Relaxed structures from a DFT study of F on O's site in amorphous InGaZnO4 (cooled at 270 K/ps)

They can include metastable forms and reference structures, such as a clean host or a free molecule. Learned potentials proposed many of the starting structures, and made any amorphous part.

A periodic cell (1 F, 24 Ga, 24 In, 95 O and 24 Zn atoms, charge +1), relaxed in r2SCAN:
168
Lattice="13.0612 0 0 0 13.0612 0 0 0 13.0612" pbc="T T T"
In 3.971 8.814 0.026
In 2.162 12.188 0.033
Ga 1.278 2.588 0.2
O 2.188 4.256 0.167
O 10.698 13.053 0.402
O 12.544 1.974 0.541
Ga 6.577 3.861 0.524
O 9.552 5.93 0.549
In 7.632 6.99 0.604
O 10.703 10.123 0.568
O 3.516 10.734 0.563
Ga 11.784 11.564 0.635
O 8.504 8.882 0.91
In 11.534 6.193 1.082
O 5.752 8.248 1.084
O 7.696 12.134 1.115
In 6.811 10.187 1.279
O 5.154 4.211 1.616
Ga 11.591 1.003 1.833
O 7.838 3.704 1.878
O 11.789 8.027 1.894
In 5.728 0.025 1.962
O 1.688 2.642 2.107
O 2.3 12.617 2.081
In 3.166 4.376 2.16
O 11.438 4.508 2.24
O 12.255 12.323 2.291
F 9.83 1.7 2.353
O 3.421 8.363 2.398
In 9.998 9.226 2.375
Zn 9.62 3.93 2.472
O 5.392 11.108 2.527
O 4.417 1.51 2.627
O 6.972 6.597 2.659
O 1.154 10.122 2.735
In 3.379 10.498 2.669
Ga 2.641 1.229 2.786
O 1.433 5.392 2.767
Ga 5.17 7.565 2.752
Zn 8.496 12.383 2.803
Zn 6.567 4.732 2.99
Ga 12.928 8.887 3.045
In 0.092 3.777 3.117
O 8.27 10.358 3.245
O 12.134 1.81 3.498
O 4.243 6.101 3.468
O 7.019 0.453 3.553
In 0.878 12.007 3.558
In 2.315 7.017 3.855
O 11.495 9.787 3.934
Zn 7.657 7.861 4.018
O 9.482 7.961 4.024
Zn 4.895 2.51 4.245
O 5.873 8.562 4.185
O 3.303 3.624 4.336
O 0.437 7.693 4.27
O 9.62 12.634 4.302
O 1.726 0.858 4.365
In 9.831 1.562 4.644
O 9.662 3.66 4.571
O 2.933 11.362 4.6
Zn 11.136 11.576 4.645
O 6.202 3.976 4.717
Ga 13.027 1.479 5.237
O 0.082 3.53 5.234
O 12.722 12.554 5.211
Ga 6.603 0.558 5.335
Ga 10.508 8.773 5.329
In 8.02 10.768 5.274
In 4.613 5.262 5.418
O 4.846 1.073 5.557
Zn 7.952 3.716 5.596
O 2.833 8.453 5.701
O 2.504 5.868 5.751
O 8.015 1.684 5.906
Zn 11.222 3.822 5.921
In 3.004 0.184 6.029
Ga 5.614 8.604 6.019
O 9.967 10.441 5.995
In 2.062 3.78 6.087
Zn 13.027 7.97 6.068
Ga 3.017 10.22 6.071
O 11.303 1.746 6.196
O 11.187 7.405 6.241
O 6.876 12.088 6.334
O 7.441 9.01 6.377
O 5.467 6.854 6.526
O 1.528 1.651 6.727
O 4.748 10.077 6.722
O 12.582 9.783 6.92
Zn 0.008 11.643 6.89
O 1.978 11.493 7.023
O 4.151 4.053 7.12
Ga 2.521 7.196 7.053
O 7.742 4.441 7.356
O 10.71 4.644 7.577
O 0.818 7.356 7.687
Zn 5.984 3.836 7.842
Zn 10.262 11.251 7.792
Zn 5.607 11.494 7.755
Zn 7.988 1.303 7.871
Zn 10.79 6.648 7.911
O 4.028 12.818 7.999
O 1.418 4.11 8.125
Ga 8.046 8.705 8.132
O 11.834 12.369 8.187
In 10.993 1.265 8.313
O 6.244 1.969 8.284
O 9.175 12.926 8.418
Zn 5.541 6.742 8.491
O 3.531 6.764 8.522
O 9.047 7.228 8.489
Ga 1.277 2.135 8.554
Ga 9.126 4.307 8.555
In 0.395 9.189 8.666
O 8.979 10.148 8.727
Ga 4.667 1.306 8.807
O 12.54 2.561 8.774
Zn 12.557 4.491 8.751
O 9.307 2.475 8.928
O 2.498 9.44 8.986
In 3.268 4.637 9.087
O 6.467 8.345 9.112
In 2.43 11.618 9.129
O 3.186 2.426 9.311
O 5.436 4.982 9.432
O 1.379 0.494 9.51
O 11.764 6.047 9.541
O 6.166 11.388 9.605
In 8.201 11.715 9.885
O 0.506 10.976 10.014
Zn 12.684 12.708 10.041
O 8.639 5.005 10.252
In 2.825 7.753 10.277
Zn 8.941 6.996 10.389
O 4.937 0.808 10.571
O 2.169 5.727 10.613
O 12.976 8.518 10.581
O 11.367 0.913 10.69
Zn 9.363 1.766 10.787
Zn 6.688 4.681 10.797
Zn 2.836 1.116 10.851
Ga 6.253 8.687 10.943
Ga 11.966 7.074 11.017
O 3.042 11.935 11.11
O 8.004 0.459 11.263
O 4.653 7.83 11.321
In 5.068 11.769 11.416
O 10.379 7.845 11.52
Ga 0.74 9.878 11.546
O 0.388 3.288 11.57
O 7.819 8.011 11.626
O 9.03 10.903 11.604
Ga 6.335 1.22 11.726
Ga 11.868 2.305 11.857
Ga 1.133 5.004 11.92
O 6.605 2.964 11.977
O 10.191 3.056 11.952
O 2.135 8.778 12.015
Zn 9.273 4.689 12.183
O 5.959 10.088 12.197
Ga 9.476 9.278 12.315
O 12.735 6.087 12.407
O 2.214 1.151 12.63
O 7.075 5.345 12.578
O 0.296 11.209 12.76
Zn 8.996 12.47 12.785
O 5.489 0.15 12.964

A periodic cell (1 F, 24 Ga, 24 In, 95 O and 24 Zn atoms, charge +1), relaxed in HSE06:
168
Lattice="13.0612 0 0 0 13.0612 0 0 0 13.0612" pbc="T T T"
In 2.154 12.195 0.03
Ga 1.298 2.59 0.212
O 2.176 4.27 0.194
O 9.525 5.928 0.422
O 10.699 13.038 0.4
O 12.573 1.938 0.532
Ga 6.529 3.92 0.53
In 7.603 6.981 0.575
O 10.679 10.121 0.583
O 3.44 10.719 0.606
Ga 11.781 11.55 0.639
O 8.485 8.856 0.918
In 11.488 6.194 1.05
O 5.698 8.303 1.111
O 7.682 12.093 1.121
In 6.812 10.172 1.351
O 5.119 4.087 1.68
Ga 11.596 0.994 1.822
O 7.838 3.805 1.842
O 11.756 8 1.899
In 5.701 0.011 1.957
O 1.684 2.654 2.12
O 2.237 12.63 2.069
In 3.152 4.382 2.189
O 11.427 4.527 2.221
F 9.839 1.716 2.342
O 12.234 12.314 2.295
In 9.982 9.214 2.373
Zn 9.613 3.906 2.493
O 3.393 8.365 2.543
O 5.353 11.11 2.514
O 6.934 6.601 2.621
O 4.385 1.449 2.659
O 1.113 10.114 2.746
In 3.346 10.469 2.687
Ga 2.609 1.221 2.788
O 1.434 5.386 2.801
Ga 5.132 7.582 2.769
Zn 8.471 12.393 2.81
Zn 6.528 4.735 2.992
Ga 12.906 8.862 3.046
In 0.078 3.795 3.112
O 8.264 10.361 3.248
O 6.994 0.458 3.535
O 12.144 1.821 3.475
O 4.247 6.082 3.475
In 0.863 11.996 3.55
In 2.306 7.014 3.886
O 11.47 9.769 3.921
Zn 7.647 7.791 4.001
O 9.464 7.959 4.018
Zn 4.879 2.5 4.24
O 5.893 8.549 4.195
O 0.425 7.689 4.279
O 9.631 12.653 4.275
O 1.713 0.844 4.374
O 3.298 3.621 4.36
O 9.66 3.639 4.58
O 2.914 11.354 4.599
Zn 11.129 11.571 4.614
In 9.832 1.555 4.662
O 6.195 3.978 4.726
Ga 13.029 1.477 5.204
O 0.087 3.523 5.223
O 12.715 12.546 5.197
Ga 6.6 0.542 5.32
Ga 10.491 8.77 5.315
In 8.014 10.732 5.271
In 4.604 5.256 5.423
O 4.847 1.053 5.557
Zn 7.938 3.697 5.604
O 2.792 8.462 5.74
O 2.503 5.868 5.761
O 8.013 1.665 5.897
Zn 11.227 3.814 5.925
In 3.006 0.187 6.03
Ga 5.626 8.599 6.021
O 9.96 10.442 5.977
In 2.06 3.781 6.089
Zn 13.022 7.996 6.08
Ga 3.021 10.222 6.073
O 11.314 1.742 6.186
O 11.18 7.432 6.247
O 6.884 12.069 6.3
O 7.448 9.001 6.384
O 5.452 6.855 6.523
O 1.559 1.66 6.726
O 4.755 10.073 6.708
Zn 0.031 11.65 6.878
O 12.599 9.797 6.953
O 2.003 11.505 7.035
O 4.154 4.067 7.126
Ga 2.508 7.189 7.066
O 7.755 4.42 7.37
O 10.714 4.64 7.585
O 0.811 7.362 7.699
Zn 5.615 11.499 7.738
Zn 10.275 11.252 7.776
Zn 8.004 1.312 7.87
Zn 5.985 3.834 7.862
Zn 10.789 6.643 7.905
O 4.043 12.819 8.017
O 1.433 4.106 8.125
Ga 8.06 8.708 8.131
O 11.845 12.379 8.172
In 11.02 1.266 8.302
O 6.248 1.962 8.268
O 9.191 12.933 8.427
Ga 1.301 2.13 8.546
Zn 5.526 6.749 8.489
O 3.518 6.757 8.53
O 9.052 7.232 8.494
Ga 9.133 4.298 8.566
In 0.429 9.195 8.673
O 8.99 10.153 8.717
Ga 4.682 1.308 8.815
O 12.563 2.551 8.766
Zn 12.57 4.488 8.756
O 9.341 2.471 8.927
O 2.514 9.441 9.004
In 3.275 4.637 9.086
O 6.48 8.352 9.097
In 2.456 11.616 9.142
O 3.203 2.43 9.313
O 5.438 4.988 9.432
O 1.41 0.493 9.505
O 11.757 6.041 9.553
O 6.203 11.427 9.591
In 8.231 11.717 9.879
O 0.543 10.973 10.019
Zn 12.715 12.697 10.01
O 8.638 5.012 10.273
In 2.83 7.739 10.281
Zn 8.961 7.019 10.391
O 4.978 0.855 10.586
O 2.176 5.719 10.621
O 12.995 8.523 10.581
O 11.406 0.892 10.677
Zn 9.416 1.718 10.775
Zn 6.67 4.731 10.837
Zn 2.854 1.124 10.855
Ga 6.261 8.699 10.917
Ga 11.977 7.089 11.009
O 3.088 11.95 11.117
O 8.023 0.459 11.269
O 4.666 7.839 11.277
In 5.12 11.829 11.382
O 10.396 7.875 11.509
Ga 0.761 9.876 11.548
O 0.413 3.285 11.583
O 7.824 8.039 11.617
O 9.02 10.895 11.599
Ga 6.38 1.264 11.744
Ga 11.923 2.264 11.846
O 10.255 3.008 11.93
Ga 1.139 5.007 11.934
O 6.691 2.999 12.005
O 2.166 8.786 11.999
Zn 9.42 4.658 12.09
O 5.895 10.093 12.165
Ga 9.461 9.276 12.321
O 12.721 6.083 12.402
O 2.228 1.152 12.634
O 6.738 5.471 12.615
O 0.294 11.201 12.758
Zn 8.986 12.448 12.798
O 5.534 0.173 12.96
In 4.039 8.908 12.989

A periodic cell (1 F, 24 Ga, 24 In, 95 O and 24 Zn atoms, charge -1), relaxed in r2SCAN:
168
Lattice="13.0612 0 0 0 13.0612 0 0 0 13.0612" pbc="T T T"
In 2.191 12.176 0.036
Zn 8.869 12.37 -0.001
Ga 1.234 2.57 0.212
O 2.15 4.238 0.176
O 10.677 13.019 0.446
O 6.405 1.906 0.547
O 12.521 1.923 0.526
O 9.553 5.937 0.526
In 7.581 6.888 0.583
O 10.838 10.063 0.593
O 3.448 10.672 0.572
Ga 11.812 11.581 0.67
O 8.51 8.837 0.834
Ga 6.633 3.656 0.87
In 6.758 10.419 0.866
In 11.52 6.159 1.064
O 5.725 8.374 1.061
O 5.166 4.413 1.731
In 5.69 0.303 1.802
Ga 11.566 1.003 1.848
O 11.794 7.969 1.91
O 1.633 2.653 2.129
O 2.321 12.635 2.091
O 7.867 3.919 2.236
In 3.17 4.366 2.172
O 11.471 4.527 2.289
O 5.466 11.296 2.341
O 12.265 12.322 2.337
F 9.849 1.777 2.353
O 3.407 8.407 2.42
In 9.986 9.153 2.352
O 4.327 1.655 2.614
Zn 8.343 12.19 2.553
Zn 9.672 3.997 2.65
O 6.958 6.796 2.656
O 1.156 10.101 2.723
In 3.509 10.552 2.663
Ga 2.588 1.248 2.823
O 1.47 5.413 2.788
Ga 5.171 7.696 2.759
Ga 12.93 8.873 3.038
Zn 6.518 4.996 3.146
In 0.114 3.807 3.175
O 8.293 10.271 3.313
O 7.047 0.411 3.413
O 12.129 1.81 3.506
O 4.294 6.227 3.575
In 0.927 11.963 3.576
In 2.338 7.057 3.881
Zn 7.635 8.255 3.858
O 11.481 9.769 3.899
O 9.462 7.922 4.029
O 5.799 8.754 4.199
O 9.534 12.568 4.171
Zn 4.869 2.603 4.261
O 0.432 7.68 4.274
O 1.71 0.846 4.405
O 3.265 3.675 4.365
Zn 11.132 11.6 4.495
In 9.807 1.495 4.621
O 2.964 11.356 4.578
O 9.709 3.616 4.668
O 6.169 4.034 4.786
Ga 6.593 0.569 5.189
Ga 12.997 1.448 5.227
O 12.71 12.523 5.184
O 0.088 3.498 5.275
Ga 10.49 8.772 5.302
In 8.141 10.908 5.294
O 4.832 1.047 5.425
In 4.6 5.334 5.486
Zn 7.947 3.708 5.59
O 2.768 8.485 5.739
O 7.992 1.672 5.829
O 2.481 5.893 5.79
Zn 11.227 3.726 6.002
Ga 5.675 8.692 6.04
O 10.049 10.461 6.009
In 3.035 0.232 6.086
In 2.066 3.793 6.13
Zn 13.04 7.983 6.075
Ga 3.027 10.242 6.068
O 11.292 1.665 6.204
O 11.195 7.448 6.258
O 6.872 12.158 6.259
O 7.463 9.163 6.435
O 5.494 6.94 6.529
O 1.585 1.673 6.77
O 4.738 10.123 6.756
O 12.666 9.788 6.913
Zn 0.013 11.655 6.871
O 2.005 11.541 7.009
O 4.157 4.078 7.144
Ga 2.501 7.223 7.088
O 7.735 4.434 7.356
O 10.721 4.663 7.59
O 0.795 7.345 7.726
Zn 5.653 11.579 7.689
Zn 7.98 1.266 7.819
Zn 10.302 11.243 7.81
Zn 5.996 3.792 7.885
Zn 10.761 6.662 7.905
O 6.193 1.885 8.113
O 4.053 12.85 8.079
O 1.442 4.11 8.17
Ga 8.053 8.788 8.178
O 11.88 12.343 8.212
In 10.993 1.225 8.427
O 9.198 12.91 8.372
Ga 9.129 4.291 8.545
Zn 5.568 6.72 8.465
O 3.538 6.756 8.525
O 9.036 7.288 8.482
Ga 1.298 2.147 8.586
O 12.549 2.571 8.729
In 0.383 9.188 8.687
Zn 12.557 4.499 8.761
O 9.059 10.164 8.834
O 9.307 2.457 8.854
Ga 4.749 1.298 8.978
O 2.498 9.417 8.978
In 3.306 4.634 9.118
O 6.439 8.361 9.095
In 2.455 11.616 9.117
O 3.241 2.446 9.383
O 5.467 5.006 9.441
O 1.434 0.509 9.53
O 11.783 6.079 9.522
O 6.309 11.571 9.484
O 0.559 10.964 10.018
In 8.329 11.776 9.988
Zn 12.764 12.682 10.064
O 8.715 5.011 10.226
In 2.769 7.71 10.268
Zn 8.908 6.962 10.369
O 2.115 5.696 10.599
O 12.877 8.576 10.607
O 11.469 0.846 10.659
O 4.949 0.842 10.772
Zn 8.95 2.06 10.794
Zn 6.741 4.551 10.797
Zn 2.851 1.129 10.896
Ga 6.15 8.433 10.928
O 7.106 2.696 10.995
Ga 11.929 7.078 11.014
O 3.065 11.907 11.103
In 5.12 11.732 11.198
O 8.19 0.322 11.429
O 4.542 7.623 11.356
O 10.322 7.846 11.493
O 0.356 3.249 11.578
O 7.584 7.585 11.628
Ga 0.728 9.886 11.565
Ga 11.816 2.226 11.832
O 8.899 10.807 11.761
Ga 6.507 1.196 11.894
O 10.194 3.043 11.917
Ga 1.096 4.963 11.91
O 2.086 8.744 12.001
O 5.815 9.932 11.974
Zn 9.208 4.62 12.228
O 12.715 6.083 12.389
Ga 9.624 9.283 12.404
O 2.246 1.151 12.683
O 7.157 4.952 12.699
O 0.304 11.247 12.751
O 5.974 12.567 12.89
In 3.934 8.779 13.059

A periodic cell (1 F, 24 Ga, 24 In, 95 O and 24 Zn atoms, charge -1), relaxed in HSE06:
168
Lattice="13.0612 0 0 0 13.0612 0 0 0 13.0612" pbc="T T T"
In 2.182 12.186 0.033
Ga 1.225 2.571 0.21
O 2.136 4.239 0.185
O 12.517 1.915 0.515
O 9.573 5.924 0.501
O 10.671 12.999 0.456
O 6.415 1.909 0.563
In 7.622 6.873 0.576
O 10.84 10.061 0.611
O 3.393 10.665 0.587
Ga 11.819 11.573 0.675
O 8.533 8.812 0.836
Ga 6.633 3.659 0.879
In 6.734 10.443 0.882
In 11.524 6.157 1.054
O 5.687 8.443 1.08
O 5.142 4.392 1.72
In 5.672 0.313 1.805
Ga 11.563 0.999 1.837
O 11.797 7.953 1.915
O 1.63 2.661 2.127
O 2.291 12.65 2.084
O 7.865 3.958 2.234
In 3.161 4.361 2.172
O 11.48 4.548 2.299
In 9.992 9.133 2.349
O 5.422 11.318 2.331
O 12.267 12.328 2.331
F 9.85 1.769 2.366
O 3.39 8.422 2.489
O 4.312 1.64 2.632
O 6.935 6.809 2.606
Zn 8.312 12.156 2.586
Zn 9.674 3.997 2.669
O 1.128 10.112 2.722
In 3.486 10.551 2.665
Ga 2.571 1.251 2.827
O 1.484 5.411 2.802
Ga 5.155 7.722 2.761
Ga 12.927 8.865 3.039
Zn 6.475 5.012 3.124
In 0.119 3.819 3.173
O 8.309 10.249 3.349
O 7.028 0.398 3.411
O 12.148 1.824 3.471
O 4.307 6.232 3.581
In 0.918 11.965 3.565
Zn 7.638 8.239 3.823
In 2.344 7.053 3.893
O 11.469 9.754 3.892
O 9.465 7.899 4.016
O 5.816 8.74 4.208
O 9.532 12.568 4.179
Zn 4.852 2.601 4.279
O 0.45 7.695 4.28
O 1.698 0.841 4.411
O 3.258 3.681 4.369
Zn 11.123 11.585 4.495
In 9.777 1.482 4.638
O 2.949 11.351 4.574
O 9.699 3.593 4.673
O 6.156 4.05 4.777
Ga 6.583 0.543 5.184
Ga 12.974 1.445 5.174
O 12.706 12.515 5.169
O 0.096 3.482 5.263
Ga 10.479 8.758 5.285
In 8.144 10.878 5.318
O 4.83 1.032 5.43
In 4.597 5.341 5.488
Zn 7.925 3.704 5.584
O 7.97 1.661 5.822
O 2.486 5.893 5.793
O 2.759 8.489 5.761
Zn 11.225 3.711 5.998
Ga 5.681 8.685 6.04
O 10.051 10.446 6.006
In 3.033 0.233 6.089
In 2.069 3.793 6.128
Zn 13.042 8.008 6.082
Ga 3.033 10.245 6.062
O 11.288 1.656 6.178
O 6.875 12.136 6.246
O 11.201 7.464 6.259
O 7.465 9.148 6.446
O 5.478 6.942 6.538
O 4.743 10.118 6.743
O 1.651 1.694 6.775
O 12.679 9.802 6.945
Zn 0.027 11.664 6.865
O 2.024 11.546 7.015
O 4.16 4.096 7.141
Ga 2.502 7.218 7.092
O 7.741 4.415 7.359
O 10.723 4.654 7.59
O 0.804 7.359 7.728
Zn 5.651 11.574 7.689
Zn 7.984 1.274 7.818
Zn 10.311 11.244 7.809
Zn 5.993 3.794 7.893
Zn 10.762 6.654 7.898
O 6.193 1.887 8.126
O 4.058 12.848 8.085
O 1.454 4.114 8.165
Ga 8.059 8.78 8.184
O 11.884 12.359 8.2
In 11.003 1.226 8.431
O 9.202 12.914 8.382
Ga 9.133 4.282 8.545
Zn 5.555 6.729 8.475
O 3.528 6.756 8.535
O 9.048 7.293 8.492
Ga 1.323 2.147 8.574
O 12.569 2.558 8.697
In 0.414 9.19 8.695
Zn 12.566 4.492 8.757
O 9.048 10.173 8.812
O 9.321 2.451 8.854
Ga 4.744 1.3 8.972
O 2.509 9.421 9.01
In 3.307 4.637 9.113
O 6.456 8.355 9.112
In 2.465 11.618 9.125
O 3.247 2.457 9.382
O 5.458 5.005 9.447
O 1.457 0.511 9.523
O 11.793 6.076 9.523
O 6.313 11.569 9.486
O 0.575 10.969 10.017
In 8.329 11.768 9.975
Zn 12.783 12.692 10.043
O 8.713 5.007 10.221
In 2.781 7.705 10.278
Zn 8.915 6.959 10.378
O 11.489 0.858 10.647
O 2.135 5.693 10.611
O 12.88 8.586 10.602
O 4.947 0.852 10.763
Zn 8.943 2.041 10.795
Zn 6.735 4.544 10.804
Zn 2.865 1.132 10.897
Ga 6.165 8.449 10.94
O 7.109 2.693 11.018
Ga 11.938 7.086 11.006
O 3.08 11.902 11.105
In 5.131 11.752 11.187
O 8.163 0.302 11.418
O 4.55 7.655 11.355
O 10.334 7.849 11.492
O 0.343 3.268 11.59
O 7.581 7.581 11.639
Ga 0.74 9.888 11.558
O 8.957 10.797 11.717
Ga 11.815 2.229 11.829
Ga 6.497 1.198 11.909
O 10.188 3.022 11.917
Ga 1.101 4.971 11.916
O 2.093 8.742 11.995
O 5.823 9.958 11.973
Zn 9.202 4.599 12.215
O 12.722 6.095 12.388
Ga 9.639 9.281 12.413
O 2.226 1.15 12.673
O 7.154 4.952 12.707
O 0.306 11.245 12.746
O 5.92 12.601 12.889
In 3.947 8.823 13.028
Zn 8.88 12.341 13.021

A periodic cell (24 Ga, 24 In, 96 O and 24 Zn atoms), relaxed in r2SCAN:
168
Lattice="13.0612 0 0 0 13.0612 0 0 0 13.0612" pbc="T T T"
In 3.888 8.802 0.119
In 2.28 12.055 0.106
O 12.405 1.969 0.292
Ga 1.17 2.451 0.25
O 2.07 4.12 0.25
O 9.576 5.982 0.304
In 7.642 6.932 0.389
O 8.577 8.952 0.371
O 6.572 1.909 0.47
O 11.075 9.906 0.531
O 3.921 10.845 0.541
O 10.733 12.623 0.568
Ga 6.767 3.67 0.83
In 6.839 10.411 0.781
In 11.489 6.068 0.952
O 5.799 8.528 0.968
Ga 12.184 11.336 0.965
Ga 11.478 0.944 1.531
In 5.772 0.451 1.746
O 5.28 4.325 1.743
In 3.282 4.388 2.102
O 11.486 7.727 2.104
In 9.812 9.108 2.144
O 0.416 10.294 2.109
O 1.415 2.487 2.183
O 8.021 3.888 2.18
O 2.513 12.494 2.183
O 12.635 12.736 2.22
O 11.591 4.487 2.26
O 3.464 8.534 2.274
O 6.984 6.819 2.433
O 4.263 1.695 2.49
O 5.756 11.528 2.5
O 8.143 10.39 2.572
Zn 9.837 3.698 2.653
O 1.632 5.566 2.651
Ga 5.326 7.716 2.654
Ga 2.552 1.185 2.844
O 10.506 1.789 2.795
In 3.91 10.639 2.763
Ga 12.685 8.864 2.878
In 0.318 4.054 3.122
Zn 6.725 5.054 3.071
Zn 7.799 12.017 3.381
O 7.048 0.7 3.501
O 4.352 6.299 3.468
In 0.937 11.838 3.54
In 2.462 7.206 3.781
O 11.281 9.822 3.777
O 9.097 8.213 3.968
Zn 4.877 2.675 4.09
O 0.619 7.987 4.084
O 5.544 8.983 4.058
Zn 7.452 9.042 4.179
O 3.214 3.677 4.261
O 2.625 10.902 4.399
O 1.738 0.773 4.48
In 9.613 1.422 4.648
O 9.645 3.582 4.695
O 6.156 4.092 4.674
Zn 11.019 11.525 4.732
O 9.291 12.408 4.711
O 0.071 3.318 5.074
O 12.665 12.497 5.139
Ga 10.363 8.746 5.153
Ga 6.471 0.68 5.301
O 4.711 1.157 5.342
In 4.588 5.359 5.392
Ga 0.089 1.348 5.471
Zn 7.901 3.782 5.548
O 2.426 5.837 5.65
O 3.082 8.347 5.699
O 7.88 1.745 5.899
Zn 11.19 3.697 5.891
Zn 13.04 7.946 5.881
Ga 5.222 8.789 5.938
O 11.221 7.408 5.957
O 11.325 1.611 6.107
In 2.063 3.794 6.124
Ga 2.546 10.14 6.116
O 10.232 10.318 6.184
O 6.607 12.175 6.224
In 3.061 0.379 6.278
O 7.181 9.282 6.255
O 5.42 6.997 6.444
O 0.63 9.786 6.467
In 8.465 11.413 6.574
O 4.394 10.276 6.688
O 1.454 1.71 6.845
Zn 0 11.598 6.86
Ga 2.5 7.113 7.005
O 1.986 11.811 7.019
O 4.07 4.111 7.095
O 7.676 4.462 7.315
O 10.774 4.733 7.427
O 0.768 7.227 7.513
Zn 5.4 11.566 7.686
Zn 7.861 1.448 7.889
Zn 5.93 3.845 7.869
Zn 10.893 7.036 7.871
Ga 7.804 8.629 7.905
O 6.058 1.945 8.135
O 8.981 12.905 8.121
In 10.897 1.067 8.238
O 1.354 4.049 8.194
Zn 10.66 10.44 8.244
O 11.769 12.16 8.182
O 3.985 12.975 8.213
O 8.946 7.275 8.277
Ga 9.186 4.416 8.368
Zn 5.425 6.731 8.393
O 8.646 10.242 8.412
O 3.42 6.73 8.543
O 9.371 2.509 8.646
Zn 12.409 4.449 8.65
O 11.473 8.824 8.58
In 0.42 9.05 8.557
Ga 1.183 2.166 8.724
O 12.386 2.463 8.861
O 2.511 9.425 8.933
O 6.286 8.375 8.972
In 2.441 11.598 9.129
Ga 4.767 1.311 9.193
In 3.255 4.618 9.16
O 5.414 5.029 9.408
O 6.148 11.732 9.443
O 3.211 2.436 9.521
O 11.704 6.012 9.465
O 1.334 0.505 9.599
O 0.509 10.877 9.922
In 8.159 11.708 9.86
Zn 12.708 12.576 10.03
O 8.748 5.034 10.078
Zn 8.998 7.019 10.206
In 2.688 7.765 10.335
Zn 8.956 2.249 10.551
O 0.325 8.264 10.612
O 11.358 0.677 10.718
Zn 6.773 4.643 10.718
O 2.234 5.684 10.72
Ga 6.176 8.461 10.832
O 7.126 2.733 10.866
Ga 12.025 7.069 10.875
O 5.049 0.831 10.973
Zn 2.746 1.087 10.973
O 8.342 0.375 11.137
O 9.663 10.922 11.13
O 3.108 11.952 11.105
O 10.436 7.9 11.31
O 0.508 3.166 11.401
O 7.475 7.326 11.377
O 4.516 7.868 11.366
In 5.16 11.727 11.355
Ga 11.901 2.308 11.529
Ga 0.738 9.888 11.494
O 10.267 3.083 11.693
O 6.391 10.077 11.707
Ga 6.725 1.201 11.83
Ga 1.123 4.891 11.908
Zn 10.05 12.72 11.898
Zn 9.266 4.668 12.029
O 2.176 8.974 12.107
Ga 9.929 9.442 12.184
O 12.708 5.989 12.313
O 7.21 4.919 12.622
O 0.375 11.338 12.6
O 2.243 1.058 12.793
O 6.373 12.447 12.993
